Relaxed structures: R-3m LaCuO2(01-12) on I-42d CuGaS2(101)

4 cells of LaCuO2(01-12) on 3 of CuGaS2(101), with [4-3-11] along [1-3-1]; the film is strained by +3.8% and −3.1% in the plane and +0.4% along its normal. The learned potential PET-MAD placed the film on the substrate, for up to three pairs of terminations. DFT then relaxed up to 6 Å on each side of the interface, with the rest of the substrate held and the rest of the film rigid, and the same atoms of each slab alone.

The interface (54 Cu, 30 Ga, 24 La, 48 O and 60 S atoms), relaxed in r2SCAN+rVV10:
216
Lattice="7.9583 5.8653 0 -7.9583 5.8653 0 0 0 53.76" pbc="T T F"
S -1.647 1.563 6.572
S -4.299 7.428 6.572
S 1.006 7.428 6.572
Cu -0.073 0.267 7.126
Cu -2.726 6.132 7.126
Cu 2.58 6.132 7.126
Cu -0.305 2.854 7.778
Cu -2.958 8.719 7.778
Cu 2.348 8.719 7.778
S -6.537 4.95 8.078
S -1.231 4.95 8.078
S 4.074 4.95 8.078
Ga -5.22 6.821 8.529
Ga 0.085 6.821 8.529
Ga 5.391 6.821 8.529
S 1.361 2.685 9.235
S -1.292 8.55 9.235
S 4.013 8.55 9.235
Ga -2.66 4.486 9.824
Ga 2.645 4.486 9.824
Ga -0.008 10.351 9.824
S -3.987 6.245 10.409
S 1.318 6.245 10.409
S 6.624 6.245 10.409
Cu 0.001 2.138 10.986
Cu -2.652 8.004 10.986
Cu 2.654 8.004 10.986
S -1.324 3.899 11.585
S 3.982 3.899 11.585
S 1.329 9.764 11.585
Cu -5.306 5.665 12.177
Cu 0 5.665 12.177
Cu 5.306 5.665 12.177
S 1.326 1.565 12.766
S -1.326 7.43 12.766
S 3.979 7.43 12.766
Ga -2.653 3.332 13.36
Ga 2.653 3.332 13.36
Ga 0 9.197 13.36
S -3.982 5.098 13.951
S 1.324 5.098 13.951
S 6.629 5.098 13.951
Ga 0 0.999 14.542
Ga -2.653 6.865 14.542
Ga 2.653 6.865 14.542
S -1.326 2.767 15.136
S -3.979 8.632 15.136
S 1.326 8.632 15.136
Cu -5.306 4.532 15.726
Cu 0 4.532 15.726
Cu 5.306 4.532 15.726
S -6.629 6.298 16.317
S -1.324 6.298 16.317
S 3.982 6.298 16.317
Cu -2.653 2.199 16.909
Cu 2.653 2.199 16.909
Cu 0 8.065 16.909
S -3.979 3.964 17.498
S 1.326 3.964 17.498
S -1.326 9.83 17.498
Ga -2.653 5.732 18.091
Ga 2.653 5.732 18.091
Ga 0 11.597 18.091
S -1.329 1.633 18.683
S -3.982 7.498 18.683
S 1.324 7.498 18.683
Ga 0 3.399 19.274
Ga -2.653 9.264 19.274
Ga 2.653 9.264 19.274
S -6.632 5.166 19.868
S -1.326 5.166 19.868
S 3.979 5.166 19.868
Cu -5.306 6.931 20.457
Cu 0 6.932 20.457
Cu 5.306 6.931 20.457
S 1.329 2.832 21.049
S -1.324 8.698 21.049
S 3.982 8.698 21.049
Cu -2.653 4.599 21.64
Cu 2.653 4.599 21.64
Cu 0 10.464 21.64
S -3.979 6.364 22.23
S 1.326 6.364 22.23
S 6.632 6.364 22.23
Ga 0 2.266 22.823
Ga -2.653 8.131 22.823
Ga 2.653 8.131 22.823
S -1.329 4.032 23.415
S 3.977 4.032 23.415
S 1.324 9.898 23.415
Ga -5.31 5.799 23.992
Ga 0.012 5.792 24.013
Ga 5.302 5.807 24.003
S 1.308 1.676 24.601
S 3.951 7.549 24.629
S -1.309 7.562 24.594
Cu 2.6 3.461 25.137
Cu -2.677 3.455 25.156
Cu 0.024 9.32 25.225
S -3.998 5.209 25.749
S 1.36 5.249 25.787
S 6.622 5.227 25.774
Cu -2.627 6.934 26.347
Cu 0.03 1.077 26.41
Cu 2.675 7.003 26.476
S -3.953 8.738 26.824
S -1.277 2.885 26.853
S 1.294 8.744 27.057
Ga 0.045 4.611 27.542
Ga 5.193 4.73 27.484
Ga -5.284 4.653 27.557
S -1.346 6.339 28.14
S -6.619 6.385 28.204
S 3.996 6.493 28.311
Ga 2.77 2.277 28.596
Ga -2.539 2.437 28.677
Ga -0.204 8.225 28.715
S -3.879 4.174 29.249
S 1.369 3.948 29.283
S -1.621 9.897 29.275
O -1.442 2.063 30.119
O -4.355 7.599 30.202
O 0.142 7.767 30.504
Cu -0.85 3.54 31.027
Cu 3.692 3.249 31.221
La -2.322 6.363 31.154
La 5.545 6.206 31.342
La 1.804 6.255 31.27
La -6.232 6.376 31.337
Cu 0.052 9.366 31.399
O 3.653 7.529 31.533
Cu -4.361 3.451 31.73
O -0.45 5.098 31.887
O -4.337 5.283 32.01
O -0.177 11.059 32.004
O 3.673 4.806 32.078
O -2.293 6.636 33.507
O -6.286 6.637 33.644
O 1.6 6.551 33.621
O 5.7 6.551 33.696
Cu -2.305 2.37 34.327
La -0.347 5.302 34.314
Cu 1.654 8.245 34.254
Cu -2.308 8.259 34.267
Cu 1.673 2.405 34.358
La -4.282 5.326 34.386
La 3.644 5.366 34.399
La -0.309 11.157 34.398
O -2.325 4.024 35.033
O 1.697 9.869 35.037
O 1.657 4.043 35.054
O -2.32 9.864 35.055
O -4.302 5.477 36.786
O -0.323 5.477 36.786
O 3.656 5.477 36.786
O -0.323 11.342 36.786
Cu -0.323 1.263 37.466
La -2.313 4.196 37.466
La 1.666 4.196 37.466
La 5.645 4.196 37.466
Cu -4.302 7.128 37.466
Cu -0.323 7.129 37.466
Cu 3.657 7.128 37.466
La 1.666 10.061 37.466
O -0.324 2.914 38.146
O 3.656 2.914 38.146
O -0.324 8.78 38.146
O 3.656 8.78 38.146
O -2.313 4.302 39.886
O 1.667 4.302 39.886
O 5.646 4.302 39.886
O 1.667 10.168 39.886
La -0.323 3.021 40.566
La 3.656 3.021 40.566
Cu -6.291 5.954 40.566
Cu -2.312 5.954 40.566
Cu 1.667 5.954 40.566
Cu 5.646 5.954 40.566
La -0.323 8.886 40.566
La 3.656 8.886 40.566
O -2.313 1.739 41.246
O 1.666 1.74 41.246
O -2.313 7.605 41.246
O 1.666 7.605 41.246
O -0.322 3.155 42.97
O 3.657 3.155 42.97
O -0.322 9.02 42.97
O 3.657 9.02 42.97
La -2.313 1.899 43.665
La 1.666 1.899 43.665
Cu -4.299 4.805 43.666
Cu -0.32 4.805 43.666
Cu 3.659 4.805 43.666
La -2.313 7.764 43.665
La 1.666 7.764 43.665
Cu -0.32 10.67 43.666
O -0.32 0.592 44.364
O -4.299 6.458 44.364
O -0.319 6.458 44.364
O 3.66 6.458 44.364
O -2.309 2.043 46.028
O 1.67 2.043 46.028
O -2.309 7.908 46.028
O 1.67 7.908 46.028
Cu -2.306 3.741 46.58
Cu 1.673 3.741 46.58
Cu -2.306 9.607 46.58
Cu 1.673 9.607 46.58
La -0.321 0.652 46.685
La -4.3 6.518 46.685
La -0.321 6.518 46.685
La 3.658 6.518 46.685
O -6.289 5.401 47.21
O -2.31 5.401 47.21
O 1.67 5.401 47.21
O 5.649 5.401 47.21

The strained slab of R-3m LaCuO2(01-12) alone (24 Cu, 24 La and 48 O atoms), relaxed in r2SCAN+rVV10:
96
Lattice="7.9583 5.8653 0 -7.9583 5.8653 0 0 0 30.24" pbc="T T F"
O -0.33 1.688 6.878
O -4.309 7.553 6.878
O -0.329 7.553 6.878
O 3.649 7.553 6.879
La -6.299 6.435 7.437
La -2.32 6.436 7.438
La 1.659 6.435 7.437
La 5.639 6.436 7.438
Cu -4.308 3.346 7.519
Cu -0.33 3.346 7.518
Cu 3.649 3.346 7.519
Cu -0.329 9.211 7.518
O -4.308 5.036 8.086
O -0.331 5.036 8.086
O 3.649 5.035 8.086
O -0.33 10.901 8.086
O -6.299 6.532 9.758
O -2.319 6.533 9.759
O 1.659 6.532 9.758
O 5.639 6.533 9.758
Cu -2.319 2.318 10.445
Cu 1.66 2.318 10.445
Cu -2.319 8.184 10.446
Cu 1.659 8.184 10.445
La -4.309 5.222 10.468
La -0.33 5.222 10.468
La 3.649 5.223 10.468
La -0.33 11.088 10.468
O -2.32 3.955 11.154
O 1.66 3.955 11.154
O -2.319 9.821 11.154
O 1.66 9.82 11.154
O -4.309 5.388 12.89
O -0.33 5.388 12.89
O 3.649 5.388 12.89
O -0.33 11.253 12.89
Cu -0.33 1.173 13.57
La -2.32 4.106 13.571
La 1.659 4.106 13.571
Cu -4.309 7.039 13.57
Cu -0.33 7.039 13.57
Cu 3.65 7.039 13.57
La -2.32 9.972 13.571
La 1.659 9.972 13.571
O -0.331 2.825 14.251
O 3.649 2.825 14.251
O -0.33 8.69 14.251
O 3.649 8.69 14.251
O -2.319 4.213 15.99
O 1.66 4.213 15.99
O 5.639 4.213 15.99
O 1.66 10.078 15.99
La -0.33 2.931 16.67
La 3.649 2.931 16.67
Cu -6.298 5.864 16.67
Cu -2.319 5.864 16.67
Cu 1.66 5.864 16.67
Cu 5.639 5.864 16.67
La -0.33 8.797 16.67
La 3.649 8.796 16.67
O 1.659 1.65 17.35
O -2.32 7.515 17.35
O 1.659 7.515 17.35
O 5.638 7.515 17.35
O -0.329 3.065 19.075
O 3.65 3.065 19.075
O -0.329 8.931 19.075
O 3.65 8.931 19.075
La -2.32 1.809 19.77
La 1.659 1.809 19.77
Cu -4.306 4.715 19.77
Cu -0.326 4.715 19.77
Cu 3.653 4.715 19.77
La -2.32 7.675 19.77
La 1.659 7.675 19.77
Cu -0.327 10.581 19.77
O -0.326 0.503 20.469
O -4.305 6.368 20.469
O -0.326 6.368 20.469
O 3.653 6.368 20.469
O -2.316 1.953 22.133
O 1.664 1.953 22.133
O -2.316 7.818 22.133
O 1.663 7.818 22.133
Cu -2.313 3.652 22.684
Cu 1.666 3.652 22.684
Cu -2.313 9.517 22.684
Cu 1.667 9.517 22.684
La -0.328 0.563 22.79
La -4.307 6.428 22.79
La -0.328 6.428 22.79
La 3.651 6.428 22.79
O -6.296 5.311 23.314
O -2.316 5.311 23.314
O 1.663 5.311 23.314
O 5.642 5.311 23.314

The interface (54 Cu, 30 Ga, 24 La, 48 O and 60 S atoms), relaxed in r2SCAN+rVV10:
216
Lattice="7.9583 5.8653 0 -7.9583 5.8653 0 0 0 56" pbc="T T F"
S -6.631 5.031 7.596
S -1.326 5.031 7.596
S 3.98 5.031 7.596
S 1.266 2.735 8.584
S -1.387 8.601 8.584
S 3.919 8.601 8.584
Ga -5.686 6.636 8.722
Ga -0.381 6.636 8.722
Ga 4.925 6.636 8.722
Ga -2.661 4.394 9.276
Ga 2.645 4.394 9.276
Ga -0.008 10.259 9.276
S -3.904 6.236 10.005
S 1.401 6.236 10.005
S 6.707 6.236 10.005
Cu 0.099 2.175 10.465
Cu -2.554 8.04 10.465
Cu 2.752 8.04 10.465
S -1.339 3.873 11.106
S 3.967 3.873 11.106
S 1.314 9.738 11.106
Cu -5.339 5.646 11.687
Cu -0.033 5.646 11.687
Cu 5.272 5.646 11.687
S 1.327 1.569 12.299
S -1.326 7.435 12.299
S 3.98 7.435 12.299
Ga -2.653 3.332 12.888
Ga 2.653 3.332 12.888
Ga 0 9.197 12.888
S -3.982 5.098 13.48
S 1.324 5.098 13.48
S 6.629 5.098 13.48
Ga 0 0.999 14.071
Ga -2.653 6.865 14.071
Ga 2.653 6.865 14.071
S -1.326 2.767 14.665
S -3.979 8.632 14.665
S 1.326 8.632 14.665
Cu -5.306 4.532 15.254
Cu 0 4.532 15.254
Cu 5.306 4.532 15.254
S -6.629 6.298 15.846
S -1.324 6.298 15.846
S 3.982 6.298 15.846
Cu -2.653 2.199 16.437
Cu 2.653 2.199 16.437
Cu 0 8.065 16.437
S -3.979 3.964 17.027
S 1.326 3.964 17.027
S -1.326 9.83 17.027
Ga -2.653 5.732 17.62
Ga 2.653 5.732 17.62
Ga 0 11.597 17.62
S -1.329 1.633 18.212
S -3.982 7.498 18.212
S 1.324 7.498 18.212
Ga 0 3.399 18.803
Ga -2.653 9.264 18.803
Ga 2.653 9.264 18.803
S -6.632 5.166 19.397
S -1.326 5.166 19.397
S 3.979 5.166 19.397
Cu -5.306 6.931 19.986
Cu 0 6.932 19.986
Cu 5.306 6.931 19.986
S 1.329 2.832 20.578
S -1.324 8.698 20.578
S 3.982 8.698 20.578
Cu -2.653 4.599 21.169
Cu 2.653 4.599 21.169
Cu 0 10.464 21.169
S -3.979 6.364 21.758
S 1.326 6.364 21.758
S 6.632 6.364 21.758
Ga 0 2.266 22.352
Ga -2.653 8.131 22.352
Ga 2.653 8.131 22.352
S -1.329 4.032 22.944
S 3.977 4.032 22.944
S 1.324 9.898 22.944
Ga -5.306 5.798 23.535
Ga 0 5.798 23.535
Ga 5.306 5.799 23.535
S 1.326 1.701 24.129
S -1.326 7.566 24.129
S 3.979 7.566 24.129
Cu -2.653 3.466 24.718
Cu 2.653 3.466 24.718
Cu 0 9.331 24.718
S -3.966 5.225 25.308
S 1.345 5.246 25.298
S 6.663 5.248 25.291
Cu -0.012 1.167 25.915
Cu -2.637 6.983 25.908
Cu 2.699 6.986 25.954
S -3.931 8.784 26.445
S -1.363 2.917 26.501
S 1.326 8.744 26.465
Ga 0.001 4.648 27.045
Ga -5.29 4.617 27.073
Ga 5.36 4.653 27.068
S -6.539 6.453 27.597
S -1.324 6.411 27.682
S 4.112 6.474 27.687
Ga 2.755 2.335 28.249
Ga 0.06 8.156 28.285
Ga -2.568 2.397 28.394
S 1.377 4.09 28.765
S -1.247 9.989 28.847
Cu 2.364 6.076 28.913
Cu -0.227 0.244 29
S -4.086 4.076 28.966
Cu -2.971 6.018 29.107
S -1.242 1.873 30.134
S 1.161 7.497 30.115
S -4.058 7.694 30.1
Cu -2.752 9.452 30.386
Cu 2.181 9.539 30.367
Cu 0.221 3.442 30.635
O 1.297 10.531 31.812
O 1.129 4.602 32
O -2.674 4.747 32.042
O 5.171 4.704 31.997
La -4.67 5.885 32.506
La 3.173 5.946 32.498
La 7.205 5.9 32.495
La -0.78 6 32.485
Cu -2.752 3.059 32.648
Cu 1.276 8.949 32.72
Cu 1.236 2.991 32.804
Cu -2.733 8.97 32.846
O 5.159 7.212 33.23
O 1.242 1.267 33.281
O 1.271 7.249 33.317
O -2.73 7.253 33.32
O -0.742 5.62 34.818
O 3.223 5.601 34.791
O 7.181 5.613 34.818
O -4.72 5.608 34.863
Cu -4.734 3.946 35.538
Cu 3.227 3.935 35.476
Cu -0.735 3.956 35.505
Cu -0.774 9.811 35.499
La 1.242 1.006 35.621
La -2.738 6.867 35.636
La 1.23 6.877 35.628
La 5.21 6.922 35.584
O -0.75 2.334 36.277
O -4.736 8.199 36.287
O -0.75 8.201 36.294
O 3.224 8.184 36.291
O -6.722 6.749 38.035
O -2.743 6.748 38.035
O 1.236 6.748 38.035
O 5.215 6.748 38.035
La -0.754 2.164 38.715
Cu -6.722 5.097 38.715
Cu -2.742 5.097 38.715
Cu 1.237 5.097 38.715
Cu 5.216 5.097 38.715
La -4.733 8.03 38.715
La -0.754 8.03 38.715
La 3.225 8.03 38.715
O -2.743 3.446 39.395
O 1.236 3.446 39.395
O -2.743 9.311 39.395
O 1.236 9.311 39.395
O -0.753 2.058 41.135
O -4.732 7.923 41.135
O -0.753 7.923 41.135
O 3.226 7.923 41.135
La -2.743 3.34 41.815
La 1.236 3.34 41.815
Cu -4.732 6.272 41.815
Cu -0.753 6.272 41.815
Cu 3.226 6.272 41.815
Cu 7.206 6.272 41.815
La -2.743 9.205 41.815
La 1.236 9.205 41.815
O -4.733 4.621 42.495
O -0.754 4.621 42.495
O 3.225 4.621 42.495
O -0.754 10.486 42.495
O -2.742 3.205 44.219
O 1.237 3.205 44.219
O -2.742 9.071 44.219
O 1.237 9.071 44.219
Cu 1.24 1.555 44.915
La -4.733 4.462 44.914
La -0.754 4.462 44.914
La 3.225 4.462 44.914
Cu -2.739 7.421 44.915
Cu 1.24 7.421 44.915
Cu 5.219 7.421 44.915
La -0.754 10.327 44.914
O -6.718 5.768 45.613
O -2.739 5.768 45.613
O 1.24 5.768 45.613
O 5.219 5.768 45.613
O -4.729 4.318 47.277
O -0.749 4.318 47.277
O 3.23 4.318 47.277
O -0.749 10.183 47.277
Cu -0.746 2.619 47.829
Cu 3.233 2.619 47.829
Cu -0.746 8.484 47.829
Cu 3.233 8.484 47.829
La -6.72 5.708 47.934
La -2.741 5.708 47.934
La 1.238 5.708 47.934
La 5.217 5.708 47.934
O -0.75 0.96 48.459
O -4.729 6.825 48.459
O -0.75 6.825 48.459
O 3.229 6.825 48.459
